Relaxed surfaces of Mn7WP12O48 (P1)

Miller indices refer to the conventional cell with roughly a = 8.5 Å, b = 8.5 Å, c = 11.8 Å, alpha = 90.0°, beta = 89.9°, gamma = 90.0°. A slab's termination, or an adsorbate's site, needn't be the most stable one. Unless it was free, the lattice is the bulk crystal's, which may come from another functional.

A (1-10) slab (14 Mn, 96 O, 24 P and 2 W atoms, net moment 42 μB), relaxed in r2SCAN with the first 63 atoms held:
136
Lattice="11.4279 0 0 0.0872 11.7039 0 0 0 28.5463" pbc="T T F"
O 11.09 5.582 11.568
O 6.5 4.611 11.747
O 4.694 8.16 11.751
O 5.73 11.298 12
O 9.476 3.835 12.246
O 2.348 6.847 12.239
O 2.652 4.421 12.474
O 10.387 1.335 12.605
Mn 3.13 2.625 12.646
O 4.97 2.919 12.623
P 10.07 5.186 12.64
O 7.057 8.329 12.584
Mn 3.089 8.5 12.643
O 3.451 0.798 12.685
P 0.42 0.943 12.676
O 1.285 2.213 12.75
O 8.902 6.187 12.786
Mn 8.837 2.258 12.999
Mn 8.915 8.068 12.994
P 4.55 11.413 12.972
P 6.09 3.86 13.063
O 9.082 9.975 13.211
O 3.782 10.127 13.183
O 10.706 7.959 13.379
O 8.065 0.613 13.522
O 1.541 8.988 13.505
O 7.278 3.079 13.569
O 0.767 11.681 13.846
O 10.881 5.028 13.929
O 5.664 4.921 14.069
O 3.76 7.677 14.191
P 8.708 11.069 14.187
O 5.151 0.015 14.341
P 0.407 8.396 14.337
O 3.234 2.778 14.548
O 9.523 2.7 14.652
O 8.311 7.819 14.755
O 0.875 7.12 15.043
O 1.679 4.651 15.053
O 7.531 10.536 15.087
O 9.789 11.479 15.177
O 11.383 9.466 15.335
P 4.35 7.969 15.55
O 5.201 9.293 15.477
P 2.819 3.802 15.609
Mn 0.121 5.479 15.587
Mn 0.152 11.353 15.605
O 0.05 1.547 15.807
O 7.609 5.591 15.795
P 8.523 6.824 15.913
O 5.402 6.937 15.9
W 5.923 10.961 15.946
P 10.309 2.546 15.956
O 3.972 4.745 16.016
Mn 5.78 5.125 15.962
O 9.967 6.373 15.971
O 1.962 11.106 16.062
O 6.36 3.372 16.174
O 10.897 3.905 16.343
O 6.49 0.959 16.406
O 3.244 8.181 16.584
O 4.277 11.35 16.813
O 2.353 3.112 16.895
O 8.641 4.628 6.88
O 8.809 6.908 7.83
P 8.705 5.317 8.152
O 3.49 2.239 8.265
O 3.235 8.634 8.804
O 8.16 2.142 8.935
O 9.851 4.98 9.14
O 7.36 5.148 9.051
O 8.63 7.682 9.072
O 10.303 9.687 9.209
O 1.551 10.494 9.22
O 11.159 7.403 9.413
P 4.134 2.289 9.571
O 5.15 3.646 9.592
P 2.801 9.727 9.734
Mn 11.439 5.615 9.816
P 9.961 8.315 9.751
O 5.23 1.247 9.887
O 3.994 10.736 9.862
O 7.524 11.595 9.891
O 9.835 0.556 9.961
P 8.405 1.105 10.014
Mn 11.379 11.095 9.957
W 5.871 5.207 10.174
O 1.817 5.413 10.211
Mn 5.748 11.199 10.206
O 6.342 9.418 10.323
O 6.39 6.989 10.523
O 3.177 2.542 10.747
O 4.159 5.667 10.837
O 2.35 9.232 11.125
O 9.472 8.358 11.171
O 8.083 1.854 11.325
O 0.756 0.166 11.386
P 6.138 8.313 11.361
P 2.689 5.577 11.478
O 9.217 2.072 16.952
P 6.151 2.279 17.206
O 8.17 7.613 17.194
O 0.808 5.863 17.316
P 2.815 11.256 17.338
O 10.985 11.031 17.411
O 6.567 10.239 17.54
O 4.749 2.131 17.76
O 5.706 5.234 17.849
O 2.473 0.804 18.154
O 2.768 10.074 18.314
O 7.137 2.356 18.407
Mn 3.049 2.57 18.431
Mn 3.296 8.271 18.375
P 0.514 6.734 18.526
O 10.502 7.225 18.586
Mn 8.941 2.097 18.678
O 3.597 6.499 18.68
O 1.468 7.946 18.663
Mn 9.029 8.357 18.652
O 5.067 8.603 18.671
P 10.512 11.131 18.828
P 4.646 5.378 18.969
P 6.162 9.678 18.996
O 9.202 0.385 19.073
O 3.757 4.091 19.107
O 10.435 2.803 19.327
O 7.446 8.923 19.411
O 10.073 9.81 19.408
O 0.277 0.067 19.548
O 1.542 2.715 19.528
O 0.873 5.944 19.814
O 5.73 10.77 19.867
P 0.244 2.514 20.308
O 5.337 5.634 20.268
O 0.016 0.937 20.712
O 0.095 3.231 21.569

A (010) slab (14 Mn, 96 O, 24 P and 2 W atoms, net moment 40.2 μB), relaxed in r2SCAN with the first 70 atoms held:
136
Lattice="8.3933 0 0 -0.0065 11.4279 0 0 0 32.2334" pbc="T T F"
P 6.607 1.307 11.772
P 2.404 1.543 12.316
O 7.222 0.138 12.574
O 5.59 2.092 12.601
O 8.058 5.127 12.553
O 5.458 8.381 12.622
O 1.374 0.523 12.81
P 3.648 5.524 12.935
P 1.313 8.902 12.869
O 2.834 8.961 12.968
O 4.562 4.336 13.115
O 0.89 7.427 13.174
O 2.194 5.113 13.358
O 3.099 2.138 13.54
O 4.017 6.644 13.906
O 0.541 9.742 13.884
Mn 0.051 0.124 14.041
Mn 4.756 2.777 14.096
W 0.567 5.781 14.068
Mn 4.243 8.484 14.094
O 8.055 1.915 14.259
O 4.61 10.329 14.306
O 7.298 6.465 14.693
O 6.301 3.551 14.865
O 5.146 1.228 15.021
O 0.275 4.173 14.98
O 6.978 10.935 15.074
P 5.47 11.195 15.243
P 7.66 2.995 15.257
O 5.583 8.164 15.337
O 1.218 0.322 15.547
O 3.828 3.558 15.515
O 3.005 8.461 15.544
O 1.438 6.503 15.566
P 6.564 7.153 15.889
P 2.438 7.356 16.434
O 7.635 7.921 16.632
O 7.767 2.622 16.718
O 5.972 5.972 16.667
O 5.162 10.812 16.702
O 3.424 6.304 16.901
P 3.515 3.182 16.971
P 1.286 11.297 17.009
O 1.995 3.393 17.11
O 3.881 1.739 17.243
O 0.282 10.163 17.194
O 2.693 10.83 17.39
O 1.703 7.945 17.613
O 4.319 4.097 17.914
O 0.938 0.999 18.001
Mn 4.257 0.157 18.141
Mn 4.769 5.926 18.118
Mn 0.591 2.789 18.201
Mn 0.033 8.614 18.153
O 0.117 4.646 18.313
O 5.078 7.735 18.344
O 5.913 0.81 18.694
O 6.861 9.355 18.849
O 8.051 7.01 19.03
O 4.474 10.027 19.1
O 6.175 5.347 19.186
P 7.687 5.554 19.21
P 5.471 8.888 19.292
O 7.64 2.43 19.433
O 3.427 0.825 19.645
O 3.598 6.042 19.62
O 0.939 9.356 19.593
O 1.797 2.802 19.659
P 6.619 1.399 19.917
P 2.416 1.635 20.461
O 2.865 8.255 7.162
O 3.842 3.417 7.282
O 1.217 0.225 7.369
P 2.696 7.457 8.356
P 3.492 3.029 8.665
O 3.6 6.285 8.653
P 1.287 11.21 8.779
O 1.95 3.071 8.893
O 4.007 1.592 8.995
O 0.363 9.937 8.96
O 2.696 10.772 9.255
O 1.6 7.582 9.358
O 4.203 3.969 9.713
O 0.737 0.843 9.791
Mn 4.188 0.132 10.06
Mn 0.688 2.636 10.141
Mn 4.665 5.691 10.103
Mn 0.076 8.56 10.091
O 0.211 4.481 10.177
O 5.268 7.441 10.237
O 5.89 0.663 10.554
O 7.964 6.844 10.719
O 6.907 9.229 10.686
O 4.526 9.772 10.652
O 6.238 5.03 10.814
P 7.718 5.382 11.03
P 5.503 8.703 11.121
O 7.603 2.338 11.215
O 1.039 9.271 11.404
O 3.426 0.707 11.536
O 1.854 2.736 11.506
O 3.519 5.972 11.465
O 7.166 0.194 20.711
O 5.554 2.185 20.698
O 8.024 5.228 20.688
O 5.55 8.483 20.788
O 1.413 0.606 21.02
P 1.259 8.995 21.033
P 3.543 5.646 21.089
O 0.796 7.566 21.33
O 2.749 9.153 21.339
O 4.498 4.524 21.489
O 2.114 5.223 21.478
O 3.113 2.272 21.692
O 3.87 6.848 22.012
O 0.458 9.889 22.027
Mn 8.347 0.209 22.052
Mn 4.805 2.828 22.139
Mn 4.347 8.589 22.117
W 0.555 5.971 22.403
O 8.264 1.988 22.506
O 4.62 10.431 22.532
O 6.297 3.575 22.926
O 7.192 6.589 22.905
O 5.035 1.36 23.232
O 0.23 4.273 23.28
O 6.997 11.179 23.278
P 7.664 3.071 23.422
P 5.483 11.336 23.427
O 5.447 8.232 23.507
O 1.423 6.629 23.697
P 6.254 7.023 24.077
O 5.404 5.878 24.567
O 7.518 2.575 24.84
O 5.057 10.866 24.839
O 7.003 7.448 25.319

A (111) slab (14 Mn, 96 O, 24 P and 2 W atoms, net moment 40.5 μB), relaxed in r2SCAN with the first 55 atoms held:
136
Lattice="11.6879 0 0 -5.7631 12.8777 0 0 0 26.3162" pbc="T T F"
O -3.25 9.69 10.997
O -0.653 6.456 11.139
O 3.545 2.54 11.262
O -5.046 11.693 11.325
Mn 2.7 11.455 11.413
O 6.044 3.474 11.543
Mn -3.149 11.52 11.471
O 5.637 0.836 11.579
P 6.95 4.759 11.631
O 0.278 8.871 11.563
O -1.25 11.473 11.646
P 2.21 1.842 11.703
O 5.964 5.915 11.726
P -3.207 8.342 11.737
O 2.631 0.415 12.046
O 10.772 1.881 12.166
P 2.639 5.988 12.344
O 1.122 11.688 12.403
P -0.232 12.355 12.369
O 3.715 7.069 12.487
O 3.568 12.724 12.471
Mn 5.518 7.456 12.639
O 3.06 10.041 12.561
Mn -0.309 7.457 12.665
O 7.28 8.142 12.679
O -1.972 8.314 12.656
O 7.89 4.589 12.804
O 1.34 6.646 12.813
O 1.671 2.549 12.923
P 9.707 1.203 13.022
O -3.246 10.976 13.243
O 2.999 4.842 13.289
O 8.483 2.034 13.369
O -1.106 6.166 13.747
O 5.038 8.959 13.667
O -0.622 12.825 13.756
P 3.771 9.784 13.875
O 0.187 8.465 14.125
O 0.558 4.384 14.248
O 5.732 6.421 14.237
O 6.289 2.933 14.326
O 10.466 0.902 14.366
O 3.864 2.709 14.362
Mn 2.203 3.562 14.379
Mn 8.051 3.573 14.432
O 4.276 11.137 14.478
O 9.871 3.93 14.555
P -0.756 5.022 14.701
P -3.573 11.384 14.663
O -4.938 12.145 14.661
O 2.749 9.212 14.851
O -0.792 10.556 15.054
P 5.099 2.677 15.273
O 7.648 5.121 15.331
O -2.615 12.377 15.331
O -2.642 12.708 7.302
O 8.615 0.715 8.017
O -0.876 11.525 8.301
O 5.036 8.971 8.508
P -1.997 12.48 8.653
O 6.636 7.062 8.941
O 6.145 11.067 8.901
O -1.775 5.768 8.995
O 4.793 3.585 9.146
O 0.726 5.879 9.087
O 4.2 6.699 9.133
O 0.063 8.868 9.054
O 4.344 0.943 9.214
P 8.222 1.226 9.409
O 6.902 2 9.387
Mn 8.174 6.261 9.364
P 5.294 7.807 9.411
Mn 2.434 6.435 9.472
O -3.026 11.985 9.682
O 11.076 0.381 9.807
O 9.27 2.232 9.943
P -0.542 5.518 9.941
O 2.208 8.024 10.123
W 5.151 2.333 10.243
P 0.968 9.061 10.212
O 1.764 10.374 10.221
P 5.626 11.754 10.182
O 2.272 12.84 10.225
O -0.481 4.032 10.287
O 7.712 4.805 10.264
Mn -0.622 2.098 10.406
O 1.221 1.992 10.545
O 4.317 11.077 10.569
O -3.029 7.221 10.704
O 2.563 5.392 10.906
O 5.387 8.23 10.882
P 6.755 6.357 15.36
P -0.39 9.115 15.388
O -3.905 10.096 15.42
O 7.678 7.55 15.501
Mn -0.706 12.358 15.506
O 1.505 2.312 15.595
W 5.115 12.411 15.645
O 1.158 12.151 15.751
O 2.591 4.722 15.888
O 5.188 1.323 15.986
O -1.664 8.428 15.958
O 8.182 2.729 16.128
O -0.653 5.561 16.142
O 4.928 3.722 16.394
O 0.67 9.022 16.5
O 3.453 12.711 16.465
Mn -3.36 8.902 16.56
Mn 2.546 8.962 16.618
O 0.051 0.741 16.733
O 5.971 6.271 16.737
O 2.468 7.098 16.733
O 5.55 11.002 16.804
P 1.225 1.797 17.005
O 4.356 8.825 16.961
P 2.081 12.121 16.979
P 2.524 5.624 17.096
O 2.466 10.643 17.328
O -0.953 11.992 17.392
O 6.78 8.929 17.537
P 8.337 3.191 17.582
Mn -0.302 4.475 17.601
Mn 5.491 4.818 17.6
O 2.335 1.165 17.742
P 5.418 9.686 17.716
O 9.562 4.104 17.844
O -2.617 10.105 17.813
O 0.451 2.836 17.859
O 7.068 4.017 18.045
O 1.295 5.321 17.991
O 3.795 5.362 18.006
O 1.624 12.864 18.194
P -1.873 11.305 18.339
O 8.569 1.983 18.488
O 5.125 10.003 19.11
O -1.955 11.634 19.744

A (110) slab (14 Mn, 96 O, 24 P and 2 W atoms, net moment 40 μB), relaxed in r2SCAN with the first 62 atoms held:
136
Lattice="11.4279 0 0 0.0967 11.6875 0 0 0 28.5663" pbc="T T F"
O 9.788 6.592 11.711
O 7.978 9.985 11.692
O 8.723 3.414 11.992
O 0.716 7.891 12.219
O 0.593 10.328 12.318
O 5.064 10.821 12.265
O 7.43 6.439 12.498
O 9.615 11.664 12.48
Mn 11.309 0.408 12.594
O 4.006 1.616 12.56
P 2.531 2.133 12.637
O 10.911 2.215 12.633
Mn 11.37 6.234 12.616
P 4.376 9.462 12.612
O 1.691 0.872 12.826
O 5.556 8.494 12.756
P 8.534 10.687 12.92
W 5.652 0.761 12.975
P 9.891 3.298 12.997
Mn 5.601 6.62 12.958
O 10.702 4.591 13.117
O 5.485 4.734 13.219
O 3.793 6.686 13.337
O 7.356 11.603 13.425
O 1.5 5.726 13.459
O 6.321 2.422 13.599
O 2.473 3.155 13.767
O 3.607 9.712 13.891
O 8.907 9.744 14.043
O 10.718 7.037 14.167
P 5.911 3.76 14.309
P 2.639 6.307 14.291
O 9.297 2.944 14.359
O 11.112 0.195 14.487
O 4.93 0.342 14.656
O 6.181 6.884 14.704
O 2.174 7.613 14.942
O 1.367 10.068 15.02
O 7.099 4.29 15.075
O 4.791 3.349 15.264
O 3.055 5.277 15.347
O 9.344 5.384 15.422
P 10.129 6.691 15.536
Mn 2.915 9.22 15.534
Mn 2.951 3.38 15.556
P 0.233 10.917 15.587
O 2.973 1.482 15.734
O 6.883 9.167 15.706
P 5.975 7.951 15.775
Mn 8.658 3.745 15.913
O 9.099 7.761 15.902
O 4.52 8.339 15.9
P 4.079 0.455 15.977
O 1.106 3.497 15.965
Mn 8.74 9.584 15.955
O 10.531 9.972 16.052
O 8.137 11.352 16.151
O 7.877 2.09 16.284
O 3.586 10.793 16.31
O 11.299 6.573 16.54
O 10.208 3.378 16.848
O 0.701 11.661 16.841
O 5.721 10.115 6.96
O 5.644 7.861 7.85
O 10.75 0.959 8.285
P 5.854 9.446 8.251
O 11.14 5.938 8.714
O 6.248 0.976 8.751
O 5.887 6.993 9.02
O 7.171 9.651 9.013
O 4.169 5.044 9.135
O 1.497 4.205 9.153
O 4.623 9.726 9.229
O 3.375 7.314 9.445
O 9.364 11.044 9.5
P 10.11 0.648 9.632
P 0.259 4.915 9.731
P 4.597 6.372 9.723
P 5.991 1.929 9.825
Mn 3.072 9.028 9.827
O 9.085 1.785 9.872
O 4.539 2.457 9.9
O 6.916 3.195 9.9
Mn 3.121 3.625 9.882
O 10.478 3.962 9.851
O 1.293 9.228 10.12
Mn 8.667 9.46 10.124
Mn 8.671 3.557 10.214
O 8.162 5.325 10.281
O 8.08 7.737 10.365
O 11.23 0.559 10.685
O 10.365 9.051 10.799
O 0.716 5.54 11.038
O 5.037 6.275 11.15
O 6.223 1.232 11.263
O 2.219 2.84 11.323
P 8.352 6.514 11.261
P 0.343 9.131 11.398
O 3.333 9.078 11.571
O 5.146 0.891 16.952
P 8.221 0.844 17.127
P 0.293 3.43 17.247
O 6.299 7.256 17.161
O 2.228 8.868 17.236
O 3.305 3.455 17.439
O 5.43 4.862 17.47
O 8 4.348 17.612
O 9.631 0.915 17.719
O 8.75 9.422 17.842
O 0.522 2.213 18.135
O 0.572 4.633 18.175
P 4.435 3.969 18.303
Mn 11.45 6.393 18.308
Mn 11.322 0.49 18.38
O 7.26 0.776 18.361
P 9.109 4.351 18.635
W 5.273 6.489 18.55
P 2.438 8.298 18.638
Mn 5.458 1.055 18.73
O 9.74 5.726 18.727
O 1.705 6.897 18.665
O 3.992 7.802 18.728
O 10.821 8.101 18.685
P 9.889 9.308 18.866
O 10.73 10.573 19.005
O 5.21 2.892 19.052
O 3.832 0.455 19.302
O 4.02 5.121 19.28
O 1.315 0.271 19.499
O 9.255 3.366 19.686
O 6.388 6.555 19.808
O 2.147 9.162 19.775
P 2.573 0.957 20.11
O 2.5 2.464 20.163
O 9.256 8.981 20.242
O 2.7 0.57 21.571

A (2-10) slab (21 Mn, 144 O, 36 P and 3 W atoms, net moment 59 μB), relaxed in r2SCAN with the first 95 atoms held:
204
Lattice="11.4279 0 0 0.1791 18.3357 0 0 0 28.5752" pbc="T T F"
P 4.258 4.035 11.805
O 4.185 7.642 11.925
O 4.694 10.247 11.871
P 4.55 13.719 11.992
O 8.152 14.751 12.226
O 1.587 0.731 12.391
P 2.71 7.718 12.442
P 8.431 3.065 12.513
O 5.31 3.167 12.466
O 11.09 7.745 12.519
O 3.321 17.13 12.509
Mn 0.029 1.685 12.633
O 7.057 10.673 12.607
Mn 3.089 10.853 12.608
O 3.782 12.568 12.602
O 9.61 17.089 12.633
O 9.875 2.655 12.713
O 3.152 4.565 12.717
O 9.082 12.432 12.677
O 0.767 14.252 12.736
O 7.517 1.858 12.795
O 2.348 9.157 12.752
O 6.5 6.881 12.998
Mn 5.688 1.47 13.102
Mn 8.915 10.556 13.078
P 2.727 0.104 13.188
O 5.238 14.446 13.193
O 3.88 1.127 13.274
O 1.541 11.59 13.27
P 8.708 13.78 13.254
O 8.056 4.215 13.459
O 8.902 8.707 13.481
O 10.706 10.575 13.478
O 9.476 6.304 13.718
O 2.652 6.933 13.748
P 10.07 7.711 13.662
O 10.805 0.434 13.851
P 10.396 17.359 13.917
O 6.447 18.212 13.86
O 0.803 2.546 14.103
O 9.789 14.485 14.062
O 11.565 16.364 14.095
P 0.407 11.294 14.248
O 3.76 10.566 14.338
O 7.531 13.562 14.277
O 4.97 5.557 14.368
Mn 3.13 5.286 14.483
P 6.09 6.589 14.485
Mn 0.152 14.501 14.507
O 2.44 18.194 14.627
O 1.285 4.928 14.712
O 5.643 2.207 14.836
O 8.311 10.881 14.827
O 6.577 15.998 14.85
O 10.387 4.049 14.855
Mn 8.837 5.05 14.935
O 10.881 7.972 14.934
O 11.383 12.627 14.853
P 0.42 3.701 15.047
O 5.201 12.508 15.042
W 5.923 14.238 14.955
O 1.962 14.412 15.019
O 9.366 17.32 15.047
O 3.451 3.566 15.102
O 5.664 7.915 15.1
O 7.278 6.01 15.214
P 6.241 17.496 15.192
O 0.875 10.309 15.323
P 4.35 11.276 15.533
O 4.786 17.489 15.6
P 4.463 2.625 15.72
O 4.277 14.883 15.654
O 8.065 3.657 15.954
O 1.679 7.973 16.119
O 3.234 6.036 16.238
P 8.523 10.306 16.242
O 5.402 10.409 16.194
P 2.802 14.959 16.171
O 11.182 14.986 16.248
O 3.695 1.473 16.331
O 7.149 17.914 16.336
Mn 3.181 18.094 16.337
O 8.994 1.338 16.406
O 9.523 5.995 16.361
Mn 0.121 8.927 16.361
O 9.967 9.897 16.441
O 3.244 11.807 16.446
O 0.68 3.158 16.464
O 7.609 9.1 16.523
O 2.44 16.399 16.481
O 6.592 14.122 16.727
Mn 5.78 8.711 16.83
Mn 9.006 17.797 16.807
O 5.151 3.352 16.921
P 2.819 7.345 16.917
O 8.608 14.601 7.271
O 8.114 7.299 8.204
O 3.31 9.933 8.739
O 1.581 11.798 8.748
P 8.574 14.114 8.662
O 7.292 13.148 8.78
O 11.27 0.173 8.928
O 8.736 4.959 8.85
O 10.41 10.798 8.989
O 9.856 13.353 9.062
O 4.075 12.204 9.2
P 8.558 6.46 9.329
O 9.174 1.556 9.401
O 5.175 7.174 9.445
P 2.863 11.204 9.407
Mn 11.377 12.373 9.424
O 10.991 3.589 9.544
Mn 9.237 3.408 9.562
Mn 5.864 12.454 9.562
O 8.255 15.216 9.702
O 1.889 4.458 9.835
P 10.088 0.396 9.874
O 9.911 6.927 9.918
O 9.378 17.498 10.009
O 6.397 10.884 10.13
O 0.888 13.792 10.24
O 4.82 16.92 10.177
O 11.466 8.962 10.315
P 10.583 10.206 10.416
O 7.546 6.359 10.523
P 0.642 4.124 10.601
O 3.635 3.182 10.681
Mn 11.444 7.168 10.897
O 2.496 11.07 10.881
Mn 3.072 16.351 10.866
P 5.908 17.615 10.928
O 8.243 3.565 11.042
W 5.771 6.954 11.008
O 11.36 11.466 10.983
O 1.306 16.091 11.037
O 6.539 8.732 11.138
O 5.79 13.293 11.144
O 3.669 14.584 11.134
O 10.462 15.137 11.083
O 10.784 0.707 11.192
O 5.079 5.199 11.217
O 9.318 10.035 11.245
Mn 8.954 16.084 11.182
O 5.522 0.702 11.263
O 11.413 5.345 11.286
O 1.835 7.188 11.285
P 0.501 14.785 11.333
O 7.127 16.914 11.302
P 6.155 10.149 11.515
O 0.823 2.998 11.595
O 9.139 13.549 16.563
O 1.38 0.44 16.994
P 8.576 2.675 16.99
P 9.939 14.784 17.122
O 8.997 15.998 17.236
O 3.854 8.622 17.275
O 8.124 11.335 17.313
O 5.943 7.007 17.522
O 2.77 14.185 17.502
O 10.674 17.894 17.617
P 10.204 6.308 17.66
O 10.789 7.703 17.664
O 9.691 3.351 17.821
O 0.838 9.876 17.838
O 7.465 2.367 18.04
P 0.35 0.275 18.098
Mn 0.05 3.433 18.116
O 11.27 5.304 18.115
Mn 3.23 12.522 18.09
Mn 9.084 12.661 18.147
O 3.831 17.79 18.08
O 5.052 12.874 18.291
P 6.198 13.955 18.272
O 2.497 6.919 18.362
O 6.709 4.842 18.485
O 1.452 12.254 18.481
O 10.175 14.214 18.535
O 11.43 1.681 18.634
O 5.693 9.449 18.572
O 10.489 11.567 18.586
W 5.858 3.054 18.829
P 6.536 6.315 18.754
P 4.191 9.47 18.796
P 0.503 11.042 18.791
O 7.503 13.315 18.845
O 5.075 1.33 18.851
O 9.154 6.106 18.923
O 7.995 7.015 18.923
O 3.525 10.793 18.859
O 5.819 15.234 18.878
O 1.602 3.714 19.113
O 4.102 3.858 19.121
P 3.942 0.339 19.275
O 0.943 17.707 19.269
O 2.709 1.106 19.769
Mn 3.674 6.751 19.841
O 3.734 8.598 19.936
P 2.822 3.888 19.993
O 5.626 6.56 19.957
O 0.71 10.563 20.201
O 6.316 3.076 20.461
O 4.515 17.891 20.525
O 2.858 5.312 20.618
O 2.894 2.912 21.171

A (1-11) slab (14 Mn, 96 O, 24 P and 2 W atoms, net moment 38 μB), relaxed in r2SCAN with the first 60 atoms held:
136
Lattice="11.7043 0 0 5.5919 12.7897 0 0 0 26.4205" pbc="T T F"
O 9.186 3.144 11.016
Mn 8.859 1.307 11.076
Mn 3.028 1.381 11.117
O 11.286 11.46 11.075
O 13.974 12.322 11.134
O 11.507 8.713 11.161
O 4.853 1.66 11.305
P 9.039 4.613 11.339
P 4.467 7.282 11.253
P 14.575 10.938 11.359
O 6.041 3.931 11.7
O 12.722 4.776 11.85
O 7.226 1.665 11.867
O 2.721 3.026 11.936
P 5.935 2.437 12.025
O 4.907 8.543 11.966
O 13.508 10.072 12.036
P 8.731 8.879 12.121
O 3.681 6.367 12.202
O 15.847 11.04 12.204
Mn 5.79 10.132 12.349
Mn 11.62 10.112 12.36
O 9.722 9.994 12.527
O 9.136 7.482 12.594
O 6.605 11.767 12.589
O 7.368 9.217 12.729
O 9.676 1.202 12.762
P 1.771 3.815 12.836
O 9 4.865 12.836
O 2.875 0.603 12.856
O 12.419 2.97 13.532
O 5.623 2.422 13.557
O 11.853 11.515 13.594
P 7.446 12.532 13.607
O 13.476 7.201 13.655
O 2.544 4.646 13.831
O 11.717 8.934 13.784
O 11.128 6.428 13.866
Mn 3.353 6.299 14.039
Mn 9.247 6.332 14.05
P 9.38 1.104 14.239
O 5.004 5.384 14.157
O 5.436 10.056 14.185
O 7.339 6.368 14.313
P 12.12 7.54 14.273
O 4.265 7.863 14.399
O 0.903 0.576 14.493
O 8.14 11.535 14.54
O 8.05 1.886 14.559
O 14.768 12.436 14.653
O 10.405 1.887 15.035
P 6.248 5.583 15.007
P 4.646 9.134 15.131
P 11.695 11.683 15.103
O 9.342 7.75 15.21
O 6 0.44 15.319
Mn 12.213 2.207 15.269
W 6.377 2.303 15.3
O 6.79 4.128 15.272
O 9.5 4.993 15.342
O 7.372 2.104 7.073
O 3.712 3.738 7.494
O 9.063 3.43 8.066
O 11.378 5.072 8.276
O 5.764 11.546 8.335
O 12.142 1.188 8.427
P 7.857 2.595 8.423
O 7.426 9.616 8.427
O 4.959 9.186 8.539
O 10.662 8.213 8.873
O 5.595 0.081 8.996
O 6.703 3.485 9.041
P 3.332 3.687 8.986
O 13.068 8.92 9.034
Mn 9.103 9.249 9.002
P 6.086 10.255 8.992
O 10.021 10.751 8.978
Mn 14.951 8.99 9.062
O 2.062 4.5 9.259
O 8.131 1.424 9.383
O 3.171 2.251 9.445
O 4.45 4.536 9.605
P 11.916 8.205 9.775
P 11.812 1.468 9.915
W 11.967 4.912 9.851
O 14.955 10.505 9.907
P 10.424 11.979 9.911
O 11.682 3.006 9.963
O 12.411 6.773 10.025
Mn 6.198 4.798 10.145
O 3.414 7.605 10.123
O 10.511 0.824 10.356
O 9.053 12.507 10.396
O 7.897 5.3 10.55
O 6.209 10.271 10.512
O 5.655 6.557 10.616
O 8.578 8.7 10.59
O 10.307 5.272 10.74
O 1.217 1.028 10.868
O 2.304 2.448 15.623
O 15.041 9.815 15.632
O 10.477 11 15.712
O 12.278 7.707 15.809
O 2.954 6.163 15.902
O 12.839 11.103 15.948
O 4.68 2.577 16.043
O 11.735 3.837 15.968
Mn 8.81 11.481 16.194
Mn 14.584 11.514 16.194
O 5.591 8.977 16.333
O 5.871 5.949 16.436
O 3.587 0.428 16.503
P 10.362 4.389 16.471
P 8.969 8.248 16.621
O 8.53 9.717 16.61
P 3.34 1.97 16.655
O 16.426 11.751 16.652
P 5.946 12.566 16.723
O 12.03 1.237 16.974
O 7.123 2.037 17.026
O 7.136 11.756 17.073
O 7.811 7.507 17.314
O 8.631 0.085 17.364
O 9.59 3.487 17.355
O 10.838 5.578 17.422
P 3.09 6.231 17.408
Mn 11.741 7.089 17.372
Mn 5.931 7.495 17.378
O 10.229 8.13 17.524
O 4.168 7.271 17.908
P 7.479 0.883 18.045
O 13.42 6.724 17.987
O 3.125 2.335 18.064
O 3.548 4.952 18.084
O 6.269 0.047 18.36
O 7.922 1.441 19.377
